Relaxed point defects in Bi2Ge3O9 (P63/m)

Each is one defect in a periodic cell, named by the atoms that it adds and removes. Nearby atoms may have rearranged, and its site needn't be the most stable one. Unless it was free, the lattice is the bulk crystal's, which may come from another functional.

Te in place of one Ge atom (Bi12Ge17O54Te), relaxed in HSE06:
84
Lattice="0 0 9.9035 10.5022 6.0635 0 0 12.1269 0" pbc="T T T"
Bi 0.123 4.011 0.283
Bi 3.456 10.106 0.315
Bi 7.055 16.156 0.275
O 2.652 3.759 0.832
O 5.744 9.693 0.83
O 5.781 6.442 0.857
O 1.956 8.022 0.894
O 9.639 15.624 1.032
O 10.048 12.673 1.229
O 2.606 12.899 1.233
O 5.127 14.32 1.181
O 10.378 7.956 1.555
O 7.572 8.368 1.701
O 7.527 13.722 2.218
Ge 6.63 10.144 2.317
O 8.263 10.866 2.259
O 8.75 5.739 2.362
Ge 8.929 7.517 2.431
Ge 3.078 4.224 2.469
Ge 5.265 6.48 2.535
Ge 2.197 7.304 2.483
O 1.103 11.12 2.502
O 5.524 11.625 2.474
Ge 8.819 12.549 2.455
Ge 5.798 13.345 2.474
Ge 9.949 16.54 2.477
O 4.712 4.791 2.77
O 1.93 5.566 2.766
O 3.94 7.63 2.755
Te 1.589 12.989 2.783
O 2.675 2.921 3.569
O 1.471 8.285 3.715
O 6.411 6.542 3.848
O 6.168 9.494 3.89
O 3.004 12.397 3.951
O 9.469 15.73 3.964
O 8.951 8.074 4.108
O 9.494 12.582 4.073
O 5.503 14.069 4.06
Bi 3.632 10.105 4.653
Bi 10.39 10.137 4.735
Bi 7.034 16.175 4.708
Bi 7.074 8.071 5.224
Bi 10.425 14.19 5.174
Bi 3.764 13.973 5.25
O 0.977 2.651 5.924
O 5.248 3.931 5.948
O 0.783 5.613 5.921
O 1.897 9.974 5.944
O 4.565 8.638 5.969
O 8.726 10 6.05
O 4.406 11.635 5.987
O 7.974 14.707 6.008
O 7.708 5.586 6.057
O 2.33 7.296 7.346
O 1.692 12.52 7.327
O 10.06 16.574 7.313
Ge 0.568 1.78 7.38
Ge 4.793 4.721 7.441
Ge 1.709 5.621 7.4
O 9.398 7.283 7.412
Ge 4 7.817 7.393
Ge 1.32 10.79 7.374
O 3.034 4.457 7.453
Ge 8.753 5.625 7.458
O 5.147 6.45 7.523
Ge 5.233 11.655 7.535
O 8.629 12.476 7.541
O 5.844 13.332 7.488
Ge 7.529 13.874 7.475
O 6.525 10.464 7.644
Ge 8.291 10.747 7.578
O 1.071 2.627 8.826
O 0.731 5.625 8.833
O 5.331 3.848 8.858
O 4.399 8.664 8.879
O 1.74 9.995 8.873
O 4.179 11.68 8.925
O 8.002 14.716 8.926
O 7.858 5.591 8.96
O 8.816 9.882 8.995
Bi 6.612 8.071 9.633
Bi 3.526 2.112 9.656
Bi 0.107 8.081 9.672

Ru in place of one Bi atom (Bi11Ge18O54Ru, charge -1), loosely relaxed in r2SCAN:
84
Lattice="0 0 9.9035 10.5022 6.0635 0 0 12.1269 0" pbc="T T T"
Ru 0.001 4.049 0.061
Bi 3.504 10.096 0.268
Bi 6.998 16.159 0.297
O 2.235 3.681 0.933
O 1.793 7.971 0.939
O 9.091 8.331 0.916
O 6.21 9.693 0.937
O 9.696 12.219 0.933
O 2.493 12.664 0.935
O 6.586 6.797 1.283
O 4.846 14.421 1.267
O 9.603 15.163 1.277
O 4.655 4.963 2.116
O 8.969 5.611 2.132
O 7.386 13.675 2.126
Ge 3.01 4.315 2.387
Ge 9.228 7.363 2.386
O 4.007 7.787 2.443
O 1.245 10.833 2.449
O 5.26 11.7 2.442
Ge 8.768 12.572 2.392
Ge 5.324 6.595 2.469
Ge 2.251 7.395 2.526
Ge 6.477 10.374 2.526
Ge 1.777 12.552 2.527
Ge 5.637 13.435 2.47
Ge 10.058 16.348 2.473
O 0.434 1.505 2.889
O 1.975 5.693 2.876
O 8.089 10.987 2.878
O 2.733 3.301 3.783
O 8.477 8.126 3.767
O 9.784 12.84 3.789
O 1.723 8.356 3.897
O 5.899 9.444 3.897
O 2.882 12.528 3.89
O 5.991 6.41 4.094
O 5.455 14.114 4.09
O 9.56 15.852 4.094
Bi -0.001 4.031 4.624
Bi 3.498 10.109 4.633
Bi 7.009 4.046 4.662
Bi 6.899 8.025 5.228
Bi 3.607 14.097 5.232
Bi 10.499 14.262 5.238
O 0.951 2.577 5.901
O 0.76 5.567 5.93
O 8.789 9.979 5.931
O 5.304 3.876 5.984
O 7.723 5.609 5.978
O 4.454 8.666 5.974
O 1.766 10.011 5.971
O 4.277 11.657 5.968
O 8.002 14.779 5.988
Ge 0.48 1.799 7.407
O 3.035 4.394 7.386
Ge 4.795 4.729 7.429
Ge 1.705 5.573 7.413
Ge 8.7 5.614 7.435
O 5.145 6.459 7.409
O 2.317 7.266 7.411
O 9.293 7.306 7.412
Ge 3.994 7.833 7.444
O 6.547 10.493 7.418
Ge 8.32 10.808 7.41
Ge 5.219 11.665 7.445
O 1.637 12.547 7.448
O 8.68 12.549 7.38
O 5.839 13.347 7.415
Ge 7.512 13.908 7.429
O 10.022 16.572 7.43
Ge 1.287 10.811 7.454
O 0.954 2.607 8.882
O 5.266 3.952 8.927
O 0.813 5.596 8.917
O 7.779 5.579 8.924
O 4.473 8.657 8.911
O 1.773 9.969 8.907
O 8.753 10.039 8.919
O 4.256 11.658 8.903
O 7.942 14.702 8.931
Bi 3.224 2.154 9.635
Bi 0.027 7.777 9.638
Bi 7.261 8.26 9.643

Ru in place of one Bi atom (Bi11Ge18O54Ru, charge +1, atomic moments summing to 1.9 μB), loosely relaxed in r2SCAN:
84
Lattice="0 0 9.9035 10.5022 6.0635 0 0 12.1269 0" pbc="T T T"
Bi 3.506 10.1 0.307
Bi 6.999 16.164 0.285
O 2.134 3.649 0.912
O 9.075 8.462 0.916
O 9.804 12.124 0.906
O 1.762 8.032 0.99
O 6.157 9.627 0.984
O 2.581 12.66 0.988
O 6.47 6.706 1.189
O 4.972 14.374 1.172
O 9.585 15.306 1.172
O 7.461 13.578 2.036
O 4.556 4.934 2.079
O 9 5.718 2.07
Ge 2.903 4.326 2.374
Ge 5.255 6.548 2.446
Ge 9.293 7.453 2.372
Ge 8.814 12.456 2.357
Ge 5.716 13.396 2.427
Ge 10.048 16.434 2.435
O 3.973 7.769 2.456
O 1.243 10.871 2.457
O 5.288 11.679 2.454
Ge 2.215 7.412 2.565
Ge 6.473 10.332 2.557
Ge 1.813 12.573 2.561
O 0.5 1.595 2.837
O 8.128 10.883 2.836
O 1.878 5.703 2.853
O 2.693 3.282 3.758
O 8.519 8.146 3.777
O 9.806 12.809 3.75
O 1.726 8.372 3.941
O 5.892 9.431 3.938
O 2.886 12.511 3.94
O 6.013 6.379 4.027
O 5.49 14.141 4.009
O 9.516 15.857 4.014
Bi 0.004 4.022 4.619
Bi 7.006 4.049 4.635
Bi 3.497 10.108 4.696
Bi 6.899 7.973 5.202
Bi 3.668 14.108 5.192
Bi 10.45 14.291 5.188
O 0.976 2.62 5.95
O 0.735 5.581 5.934
O 8.797 9.962 5.948
O 5.298 3.875 5.958
O 7.715 5.606 5.965
O 4.436 8.637 6.018
O 1.745 10.043 6.012
O 4.319 11.658 6.005
O 8 14.779 5.962
Ge 0.432 1.785 7.378
O 3.039 4.353 7.395
Ge 4.808 4.699 7.425
Ge 1.738 5.542 7.357
Ge 8.666 5.615 7.436
O 5.138 6.432 7.446
O 9.252 7.32 7.405
Ge 8.334 10.865 7.362
O 8.716 12.585 7.386
Ge 7.529 13.942 7.427
O 2.312 7.223 7.542
Ge 3.996 7.812 7.493
Ge 1.264 10.819 7.501
Ge 5.237 11.68 7.491
O 5.863 13.359 7.451
O 10 16.586 7.469
O 6.594 10.521 7.555
O 1.594 12.572 7.577
O 0.791 2.626 8.921
O 5.27 3.893 8.91
O 0.844 5.46 8.91
O 7.73 5.617 8.915
O 4.504 8.652 8.948
O 1.745 9.937 8.942
O 8.868 10.142 8.917
O 4.241 11.689 8.935
O 7.997 14.745 8.91
Bi 3.352 2.085 9.669
Bi 0.041 7.941 9.662
Bi 7.119 8.176 9.669
Ru 10.497 10.127 9.879

Ru in place of one Bi atom (Bi11Ge18O54Ru, charge +3), loosely relaxed in r2SCAN:
84
Lattice="0 0 9.9035 10.5022 6.0635 0 0 12.1269 0" pbc="T T T"
Ru 0.157 4.494 0.076
Bi 6.858 4.047 0.26
Bi 3.573 9.854 0.36
O 5.426 14.139 0.8
O 1.886 8.036 0.936
O 8.763 8.245 0.936
O 5.99 9.463 0.982
O 6.241 6.504 1.081
O 10.019 12.15 1.075
O 1.406 4.011 1.247
O 2.835 13.075 1.177
O 9.701 15.253 1.319
O 4.271 4.91 2.027
O 8.886 5.605 2.212
O 1.246 11.037 2.231
O 7.618 13.554 2.201
Ge 5.846 13.363 2.332
Ge 5.128 6.47 2.434
Ge 9.175 7.343 2.377
O 5.362 11.668 2.433
Ge 6.476 10.261 2.477
Ge 8.887 12.369 2.491
Ge 1.831 12.707 2.545
Ge 10.123 16.458 2.516
Ge 2.671 4.451 2.598
Ge 2.181 7.546 2.604
O 3.956 7.795 2.553
O 8.189 10.731 2.62
O 0.404 1.626 2.721
O 1.827 5.89 3.158
O 2.505 3.161 3.714
O 1.564 8.625 3.82
O 5.376 14.286 3.751
O 8.594 8.064 3.896
O 5.927 9.441 3.922
O 5.98 6.323 3.967
O 2.783 12.498 4.014
O 9.741 12.686 3.972
O 9.599 15.934 4.12
Bi 7.154 4.141 4.634
Bi 10.239 9.575 4.596
Bi 3.527 10.222 4.722
Bi 3.736 14.094 5.123
Bi 10.41 14.303 5.242
Bi 6.769 7.968 5.255
O 0.821 2.192 5.864
O 8.539 9.751 5.91
O 8.066 14.752 5.919
O 5.492 3.769 6.002
O 7.866 5.723 5.959
O 4.418 8.691 6.036
O 4.569 11.711 5.957
O 1.878 10.205 6.148
O 0.117 4.99 6.535
O 3.034 4.279 7.006
O 2.198 6.99 7.119
Ge 8.637 10.937 7.207
Ge 4.78 4.656 7.325
O 5.075 6.392 7.274
Ge 3.838 7.686 7.347
Ge 1.632 5.27 7.389
O 8.781 12.684 7.384
Ge 7.568 14.012 7.438
Ge 8.703 5.732 7.504
Ge 5.455 11.633 7.475
O 10.037 16.697 7.547
Ge 0.495 1.887 7.558
Ge 1.297 10.945 7.608
O 5.912 13.379 7.619
O 6.876 10.619 7.702
O 9.327 7.405 7.804
O 1.635 12.675 7.963
O 1.015 3.277 8.587
O 5.1 3.935 8.898
O 7.591 5.655 8.863
O 4.277 8.412 8.901
O 4.327 11.583 8.878
O 8.041 14.914 8.858
O 1.683 9.948 9.03
O 9.206 10.448 8.97
O 1.072 5.78 9.073
Bi 3.816 13.778 9.362
Bi 7 7.969 9.615
Bi 0.141 8.282 9.593

Ru in place of one Bi atom (Bi11Ge18O54Ru, charge -3), loosely relaxed in r2SCAN:
84
Lattice="0 0 9.9035 10.5022 6.0635 0 0 12.1269 0" pbc="T T T"
Bi 3.372 10.331 0.266
Bi 7.06 16.196 0.303
O 2.725 3.963 0.846
O 1.835 8.598 0.939
O 5.821 9.594 0.914
O 9.536 15.701 0.927
O 5.98 6.26 0.953
O 2.708 12.794 0.981
Ru 1.176 5.43 1.161
O 5.117 14.496 1.197
O 10.035 12.846 1.26
O 8.012 8.304 1.638
Ge 2.177 7.265 2.139
O 1.16 11.113 2.234
O 7.516 13.773 2.25
O 0.352 1.709 2.406
Ge 6.534 10.302 2.364
O 8.188 10.932 2.393
O 5.404 11.736 2.375
Ge 10.056 16.501 2.403
O 8.817 5.674 2.478
Ge 5.222 6.383 2.524
O 3.951 7.618 2.519
Ge 8.811 12.594 2.492
Ge 1.835 12.827 2.521
Ge 5.745 13.478 2.466
Ge 3.037 3.962 2.593
Ge 9.124 7.411 2.645
O 4.578 4.75 2.991
O 2.895 2.309 3.208
O 1.616 4.796 3.223
O 1.71 8.092 3.723
O 6.335 6.536 3.887
O 6.102 9.524 3.884
O 9.638 15.603 3.859
O 2.566 12.186 4.043
O 9.548 12.566 4.085
O 5.485 13.984 4.143
O 8.872 8.036 4.268
Bi 3.485 9.869 4.433
Bi 6.903 4.03 4.745
Bi 10.379 10.184 4.73
Bi 0.095 8.083 5.145
Bi 3.567 13.675 5.223
Bi 6.972 8.073 5.291
O 1.116 2.671 5.814
O 4.404 8.435 5.774
O 4.276 11.514 5.834
O 5.106 4.097 5.892
O 1.894 9.768 5.92
O 7.962 14.743 6.018
O 0.736 5.596 6.117
O 7.618 5.61 6.093
O 8.802 9.839 6.25
O 1.723 12.485 6.936
O 10.052 16.552 7.118
Ge 1.313 10.798 7.216
Ge 0.664 1.798 7.286
O 9.488 7.262 7.337
O 6.416 10.425 7.338
O 5.812 13.311 7.268
Ge 8.777 5.629 7.414
Ge 3.938 7.915 7.393
Ge 5.153 11.638 7.368
Ge 4.784 4.83 7.454
O 2.27 7.346 7.521
O 8.553 12.399 7.538
Ge 7.501 13.84 7.45
Ge 1.638 5.651 7.623
O 5.109 6.567 7.624
O 3.029 4.539 7.678
Ge 8.187 10.658 7.668
O 5.483 3.883 8.736
O 4.337 9.019 8.674
O 1.217 2.455 8.783
O 1.627 10.237 8.843
O 4.124 11.857 8.764
O 7.984 14.657 8.923
O 8.015 5.607 8.989
O 0.673 5.748 9.074
O 8.389 9.849 9.186
Bi 3.357 2.238 9.528
Bi 0.098 8.231 9.563
Bi 6.972 8.167 9.684

Ru in place of one Bi atom (Bi11Ge18O54Ru, charge -2, atomic moments summing to 1 μB), loosely relaxed in r2SCAN:
84
Lattice="0 0 9.9035 10.5022 6.0635 0 0 12.1269 0" pbc="T T T"
Ru 0.133 4.095 0.04
Bi 3.435 10.143 0.254
Bi 6.885 4.206 0.378
O 2.252 3.738 0.907
O 6.068 6.494 0.876
O 2.038 7.873 0.873
O 9.853 12.073 0.91
O 2.415 12.662 0.978
O 9.522 8.941 1.077
O 6.287 9.405 1.166
O 4.825 14.441 1.275
O 9.953 14.415 1.744
O 8.744 17.041 1.691
O 7.432 13.778 2.093
O 5.332 11.721 2.22
Ge 9.08 7.597 2.303
O 1.138 10.65 2.293
Ge 8.937 12.782 2.322
Ge 2.921 4.304 2.444
Ge 5.295 6.538 2.443
Ge 5.698 13.447 2.414
Ge 9.966 16.072 2.444
O 4.601 4.877 2.533
Ge 6.573 10.45 2.538
Ge 1.621 12.379 2.517
Ge 2.264 7.408 2.566
O 4.022 7.751 2.704
O 8.153 11.164 2.74
O 1.887 5.705 2.874
O 0.206 1.146 3.008
O 2.555 3.154 3.695
O 6.375 6.576 3.829
O 8.627 8.506 3.839
O 1.675 8.359 3.914
O 2.762 12.393 3.879
O 9.679 12.768 3.939
O 5.983 9.717 4.033
O 5.413 14.028 4.055
O 9.542 15.825 4.148
Bi 10.247 10.19 4.54
Bi 3.554 10.107 4.662
Bi 7.075 16.17 4.671
Bi 3.537 14.032 5.124
Bi 6.977 8.177 5.205
Bi 10.478 14.213 5.299
O 0.766 2.717 5.891
O 7.757 5.649 5.931
O 4.528 8.599 5.887
O 8.575 10.179 5.883
O 5.336 3.894 5.957
O 0.548 5.662 5.98
O 4.346 11.681 5.981
O 8.005 14.767 6.042
O 1.908 9.998 6.101
O 2.979 4.429 7.093
Ge 1.705 5.633 7.277
O 2.313 7.325 7.301
O 10.029 16.628 7.33
Ge 0.429 1.885 7.377
Ge 4.733 4.715 7.385
Ge 8.679 5.635 7.419
O 5.09 6.447 7.437
Ge 4.008 7.861 7.391
O 1.597 12.634 7.373
O 9.274 7.33 7.514
Ge 1.282 10.883 7.468
Ge 8.304 10.898 7.468
Ge 5.215 11.742 7.506
O 5.859 13.413 7.522
O 6.548 10.591 7.645
O 8.693 12.629 7.592
Ge 7.531 14.007 7.559
O 4.382 8.853 8.765
O 8.952 9.999 8.805
O 0.989 2.691 8.852
O 5.076 3.936 8.905
O 1.043 5.626 8.909
O 7.704 5.613 8.864
O 4.156 11.766 8.908
O 1.638 10.118 9.011
O 7.985 14.869 9.001
Bi 0.208 7.641 9.642
Bi 3.279 2.122 9.666
Bi 7.537 8.099 9.892

Ru in place of one Bi atom (Bi11Ge18O54Ru, atomic moments summing to 1 μB), loosely relaxed in r2SCAN:
84
Lattice="0 0 9.9035 10.5022 6.0635 0 0 12.1269 0" pbc="T T T"
Ru 0.136 4.298 0.011
Bi 6.84 4.042 0.307
Bi 3.537 9.971 0.283
O 2.197 3.78 0.91
O 1.911 7.974 0.949
O 8.884 8.213 0.969
O 6.055 9.507 1.009
O 9.927 12.224 0.988
O 2.638 12.809 1.024
O 5.053 14.41 1.049
O 6.34 6.588 1.141
O 9.709 15.1 1.406
O 7.466 13.614 2.033
O 8.929 5.577 2.246
O 4.566 4.888 2.295
Ge 9.211 7.329 2.446
O 1.24 10.912 2.383
O 5.296 11.711 2.368
Ge 8.825 12.507 2.358
Ge 5.712 13.437 2.359
Ge 2.882 4.343 2.454
Ge 5.252 6.53 2.518
Ge 6.469 10.35 2.492
Ge 1.8 12.614 2.538
Ge 2.208 7.426 2.592
O 3.976 7.754 2.641
O 8.146 10.873 2.635
Ge 10.093 16.356 2.553
O 0.438 1.581 2.769
O 1.875 5.726 2.952
O 2.611 3.194 3.731
O 8.595 8.127 3.891
O 1.574 8.439 3.862
O 9.646 12.767 3.877
O 5.431 14.179 3.933
O 6.124 6.436 4.04
O 5.958 9.521 3.951
O 2.83 12.496 3.959
O 9.574 15.873 4.171
Bi 10.403 9.902 4.646
Bi 3.501 10.196 4.69
Bi 7.124 16.227 4.668
Bi 3.676 14.084 5.18
Bi 6.912 8.073 5.274
Bi 10.402 14.195 5.262
O 0.849 2.336 5.841
O 4.49 11.765 5.84
O 8.026 14.714 5.948
O 7.848 5.657 5.97
O 8.693 9.886 5.973
O 5.492 3.787 6.08
O 0.52 5.369 6.086
O 4.519 8.879 6.125
O 1.834 10.164 6.076
O 3.067 4.396 7.135
O 2.322 7.228 7.138
O 5.147 6.472 7.194
Ge 1.724 5.536 7.325
Ge 4.812 4.747 7.368
Ge 3.977 7.821 7.403
Ge 8.38 10.84 7.425
Ge 5.254 11.636 7.425
O 8.681 12.586 7.378
Ge 7.495 13.934 7.439
Ge 0.447 1.818 7.468
Ge 8.694 5.639 7.508
O 10.03 16.615 7.536
O 6.618 10.512 7.586
Ge 1.302 10.852 7.587
O 5.835 13.33 7.589
O 9.273 7.337 7.66
O 1.596 12.598 7.777
O 1.001 2.946 8.696
O 4.085 11.433 8.7
O 7.619 5.613 8.895
O 7.904 14.842 8.876
O 5.074 4.102 8.987
O 1.045 5.725 8.954
O 4.379 8.395 9.013
O 1.7 9.869 8.997
O 8.935 10.227 8.983
Bi 3.274 2.234 9.618
Bi 0.129 7.956 9.677
Bi 7.109 8.07 9.666

Ru in place of one Bi atom (Bi11Ge18O54Ru, charge +2, atomic moments summing to 2.8 μB), loosely relaxed in r2SCAN:
84
Lattice="0 0 9.9035 10.5022 6.0635 0 0 12.1269 0" pbc="T T T"
Ru 10.129 10.128 0.008
Bi 7.083 16.029 0.246
Bi 3.635 10.178 0.353
O 2.455 3.489 0.942
O 9.574 15.649 0.863
O 8.997 8.667 0.996
O 6.13 9.8 0.976
O 2.779 12.599 0.951
O 5.23 14.232 1.029
O 1.569 8.204 1.059
O 9.725 11.547 1.215
O 6.57 6.929 1.436
O 4.696 4.941 2.14
O 9.006 5.846 2.066
O 7.55 13.413 2.13
O 3.902 7.732 2.289
Ge 10.032 16.536 2.322
Ge 3.043 4.325 2.368
Ge 9.32 7.557 2.386
O 1.234 10.93 2.407
Ge 1.848 12.619 2.444
Ge 5.774 13.328 2.438
Ge 5.245 6.614 2.534
Ge 2.152 7.408 2.501
O 0.579 1.725 2.592
O 1.886 5.667 2.642
O 5.221 11.648 2.627
Ge 8.769 12.201 2.573
Ge 6.357 10.254 2.67
O 7.922 10.813 3.282
O 5.749 9.118 3.843
O 9.922 12.693 3.775
O 9.465 15.741 3.782
O 2.691 3.487 3.895
O 8.614 8.071 3.891
O 2.812 12.571 3.902
O 5.419 14.214 3.92
O 1.761 8.293 3.968
O 5.893 6.343 4.155
Bi 6.876 4.033 4.605
Bi 0.469 4.084 4.609
Bi 3.365 10.111 4.701
Bi 10.405 14.324 5.109
Bi 6.952 7.862 5.227
Bi 3.631 14.055 5.239
O 1.217 2.509 5.87
O 1.098 5.657 5.919
O 1.568 10.234 5.922
O 4.263 11.71 5.913
O 7.976 14.765 5.87
O 5.205 3.86 5.974
O 7.675 5.556 5.958
O 4.24 8.881 6.288
O 9.533 9.753 6.426
O 6.699 10.439 7.037
O 8.766 12.523 7.138
Ge 0.247 1.979 7.25
O 5.055 6.434 7.34
O 9.143 7.301 7.297
Ge 8.432 10.802 7.266
Ge 5.315 11.568 7.3
Ge 7.568 13.868 7.318
O 5.923 13.252 7.379
Ge 4.769 4.689 7.457
Ge 8.599 5.603 7.454
Ge 1.194 10.987 7.461
Ge 1.71 5.54 7.551
Ge 3.944 7.811 7.619
O 9.956 16.587 7.619
O 3.009 4.356 7.692
O 1.406 12.718 7.656
O 2.279 7.21 7.899
O 0.485 2.777 8.845
O 4.419 11.501 8.805
O 8.05 14.656 8.81
O 5.318 3.831 8.887
O 0.53 5.429 8.909
O 7.622 5.604 8.909
O 1.783 10.004 8.85
O 8.523 10.271 9.001
O 4.576 8.501 9.126
Bi 0.206 8.437 9.377
Bi 3.54 2.092 9.609
Bi 6.927 8.194 9.698

Ru in place of one Bi atom (Bi11Ge18O54Ru, charge +2, atomic moments summing to 2.8 μB), loosely relaxed in HSE06:
84
Lattice="0 0 9.9035 10.5022 6.0635 0 0 12.1269 0" pbc="T T T"
Bi 7.057 16.118 0.243
Bi 3.618 10.2 0.373
O 9.031 8.653 0.929
O 9.64 15.637 0.905
O 2.501 3.426 0.997
O 1.7 8.204 1.04
O 2.766 12.569 0.954
O 5.255 14.256 1.049
O 6.107 9.644 1.052
O 9.648 11.564 1.099
O 6.386 6.697 1.163
O 9.027 5.875 2.048
O 7.581 13.457 2.146
O 4.68 4.862 2.289
Ge 9.384 7.583 2.322
Ge 10.037 16.563 2.343
Ge 3.006 4.3 2.415
O 3.963 7.703 2.424
Ge 5.814 13.358 2.442
O 1.88 5.674 2.536
Ge 5.269 6.529 2.499
Ge 2.21 7.396 2.504
O 1.231 10.95 2.466
O 5.268 11.677 2.514
Ge 8.78 12.214 2.51
Ge 1.876 12.617 2.464
O 0.618 1.721 2.589
Ge 6.364 10.275 2.667
O 7.948 10.823 3.189
O 9.924 12.675 3.728
O 8.646 8.148 3.789
O 9.474 15.769 3.8
O 2.663 3.499 3.943
O 1.744 8.281 3.94
O 2.861 12.613 3.893
O 5.443 14.192 3.941
O 6.112 6.413 4.032
O 5.794 9.283 3.973
Bi 6.925 4.064 4.635
Bi 0.264 4.048 4.68
Bi 3.399 10.088 4.746
Bi 10.403 14.295 5.063
Bi 7.055 7.952 5.174
Bi 3.642 14.124 5.192
O 1.576 10.163 5.933
O 7.971 14.771 5.886
O 1.101 2.554 5.978
O 5.249 3.916 5.988
O 0.895 5.596 6.005
O 7.758 5.571 5.951
O 9.052 9.854 6.033
O 4.161 11.684 6.023
O 4.197 8.745 6.202
O 6.562 10.493 7.197
Ge 8.294 10.86 7.196
O 8.689 12.559 7.24
O 9.262 7.282 7.332
Ge 7.531 13.927 7.349
Ge 0.411 1.804 7.387
O 5.071 6.44 7.444
Ge 5.238 11.663 7.382
O 5.875 13.328 7.384
Ge 4.766 4.705 7.469
Ge 1.693 5.516 7.543
Ge 8.647 5.611 7.451
Ge 1.233 10.893 7.469
O 3.01 4.36 7.605
Ge 3.927 7.795 7.611
O 1.56 12.604 7.71
O 9.994 16.598 7.651
O 2.272 7.176 7.872
O 8.004 14.746 8.811
O 0.548 2.763 8.87
O 5.299 3.887 8.916
O 0.563 5.382 8.931
O 7.658 5.636 8.882
O 1.814 9.945 8.866
O 8.585 10.171 8.857
O 4.403 11.598 8.915
O 4.558 8.578 9.066
Bi 0.247 8.406 9.457
Bi 6.849 8.146 9.639
Bi 3.575 2.067 9.661
Ru 10.108 10.115 9.855

Ru in place of one Bi atom (Bi11Ge18O54Ru, charge +1, atomic moments summing to 1.9 μB), relaxed in HSE06:
84
Lattice="0 0 9.9035 10.5022 6.0635 0 0 12.1269 0" pbc="T T T"
Bi 3.506 10.099 0.275
Bi 6.999 16.162 0.253
O 2.141 3.648 0.917
O 9.072 8.457 0.923
O 9.799 12.132 0.91
O 1.752 8.018 0.993
O 6.172 9.626 0.987
O 2.576 12.673 0.993
O 6.454 6.712 1.186
O 4.974 14.357 1.166
O 9.597 15.314 1.167
O 7.467 13.573 2.048
O 4.545 4.931 2.088
O 9.002 5.727 2.079
Ge 2.897 4.331 2.376
Ge 5.249 6.535 2.441
Ge 9.302 7.454 2.373
Ge 8.81 12.45 2.358
Ge 5.727 13.4 2.423
Ge 10.04 16.443 2.429
O 3.973 7.748 2.457
O 1.227 10.88 2.455
O 5.305 11.689 2.454
Ge 2.221 7.408 2.559
Ge 6.472 10.339 2.551
Ge 1.807 12.568 2.556
O 0.505 1.594 2.817
O 1.873 5.705 2.832
O 8.126 10.88 2.816
O 2.705 3.303 3.764
O 8.529 8.125 3.781
O 9.782 12.81 3.753
O 1.718 8.361 3.927
O 5.904 9.429 3.923
O 2.879 12.522 3.928
O 6.015 6.383 4.014
O 5.481 14.143 3.995
O 9.519 15.85 3.997
Bi 0.002 4.021 4.669
Bi 7.007 4.049 4.662
Bi 3.495 10.11 4.724
Bi 6.9 7.971 5.169
Bi 3.668 14.112 5.161
Bi 10.447 14.29 5.155
O 0.963 2.62 5.976
O 5.297 3.885 5.964
O 0.743 5.569 5.959
O 7.727 5.605 5.967
O 4.428 8.638 6.024
O 8.803 9.972 5.972
O 1.751 10.053 6.02
O 4.326 11.652 6.012
O 7.993 14.771 5.965
Ge 0.433 1.777 7.396
O 3.039 4.362 7.399
Ge 4.799 4.699 7.424
Ge 1.746 5.546 7.372
Ge 8.672 5.626 7.433
O 5.128 6.425 7.444
O 9.262 7.318 7.413
Ge 8.326 10.866 7.378
O 8.708 12.577 7.392
Ge 7.534 13.933 7.424
O 2.324 7.216 7.54
Ge 4 7.804 7.489
Ge 1.256 10.821 7.5
Ge 5.244 11.687 7.489
O 5.876 13.354 7.452
O 9.999 16.601 7.466
O 6.594 10.532 7.557
O 1.583 12.567 7.585
O 0.773 2.64 8.923
O 5.275 3.899 8.899
O 0.845 5.437 8.911
O 7.734 5.609 8.904
O 4.493 8.647 8.939
O 1.748 9.95 8.936
O 8.888 10.154 8.92
O 4.252 11.681 8.927
O 7.989 14.746 8.898
Bi 3.345 2.092 9.694
Bi 0.036 7.929 9.686
Bi 7.129 8.177 9.695
Ru 10.499 10.129 9.866

Ru in place of one Bi atom (Bi11Ge18O54Ru, atomic moments summing to 1 μB), loosely relaxed in HSE06:
84
Lattice="0 0 9.9035 10.5022 6.0635 0 0 12.1269 0" pbc="T T T"
Ru 0.137 4.285 0.025
Bi 6.881 4.027 0.276
Bi 3.53 10.009 0.254
O 2.188 3.766 0.942
O 1.86 8.012 0.965
O 8.845 8.236 1.029
O 6.068 9.536 0.987
O 9.915 12.212 0.963
O 2.618 12.774 1.028
O 6.31 6.598 1.122
O 5.045 14.377 1.06
O 9.66 15.227 1.272
O 7.478 13.569 2.039
O 4.542 4.899 2.275
O 8.923 5.611 2.277
Ge 8.822 12.451 2.345
O 1.216 10.897 2.432
O 5.315 11.705 2.402
Ge 5.725 13.424 2.356
Ge 2.868 4.363 2.466
Ge 5.246 6.522 2.502
Ge 9.227 7.348 2.477
Ge 6.466 10.338 2.485
Ge 1.788 12.585 2.542
Ge 10.056 16.373 2.516
Ge 2.216 7.433 2.576
O 3.974 7.741 2.608
O 8.145 10.838 2.646
O 0.456 1.58 2.752
O 1.846 5.744 2.888
O 2.63 3.288 3.807
O 9.667 12.758 3.832
O 8.622 8.092 3.94
O 1.612 8.408 3.883
O 5.97 9.476 3.917
O 2.832 12.522 3.945
O 5.436 14.173 3.92
O 6.115 6.434 4.022
O 9.546 15.808 4.101
Bi 10.428 9.946 4.704
Bi 3.505 10.189 4.708
Bi 7.098 16.206 4.685
Bi 6.906 8.047 5.235
Bi 3.69 14.101 5.155
Bi 10.415 14.182 5.202
O 0.882 2.457 5.946
O 4.469 11.729 5.88
O 7.999 14.702 5.946
O 5.403 3.833 6.013
O 0.63 5.475 5.985
O 7.806 5.619 5.996
O 8.734 9.94 6.015
O 1.824 10.161 6.041
O 4.515 8.828 6.08
O 3.043 4.409 7.241
O 2.342 7.264 7.184
Ge 1.736 5.591 7.315
O 5.14 6.458 7.253
Ge 4.794 4.737 7.373
Ge 4.002 7.827 7.406
Ge 5.261 11.656 7.443
O 8.691 12.574 7.429
Ge 7.515 13.919 7.437
Ge 0.452 1.806 7.507
Ge 8.697 5.63 7.5
Ge 1.283 10.84 7.546
Ge 8.363 10.839 7.472
O 5.855 13.338 7.529
O 10.025 16.605 7.496
O 9.28 7.318 7.61
O 6.61 10.526 7.609
O 1.59 12.573 7.723
O 4.149 11.51 8.768
O 0.949 2.793 8.866
O 5.146 4.045 8.939
O 7.68 5.596 8.919
O 0.98 5.702 8.902
O 1.727 9.884 8.948
O 7.921 14.824 8.865
O 4.389 8.465 8.981
O 8.952 10.188 8.993
Bi 3.248 2.214 9.663
Bi 0.113 7.956 9.673
Bi 7.118 8.08 9.702
